Relaxed crystal structures

Mn9Co7 (Pm-3m), relaxed in r2SCAN:
{"group": "Pm-3m", "cell": {"a": 5.742}, "sites": [["Mn", "1a", 0, 0, 0], ["Mn", "8g", 0.2543, 0.2543, 0.2543], ["Co", "1b", 0.5, 0.5, 0.5], ["Co", "3c", 0, 0.5, 0.5], ["Co", "3d", 0.5, 0, 0]]}
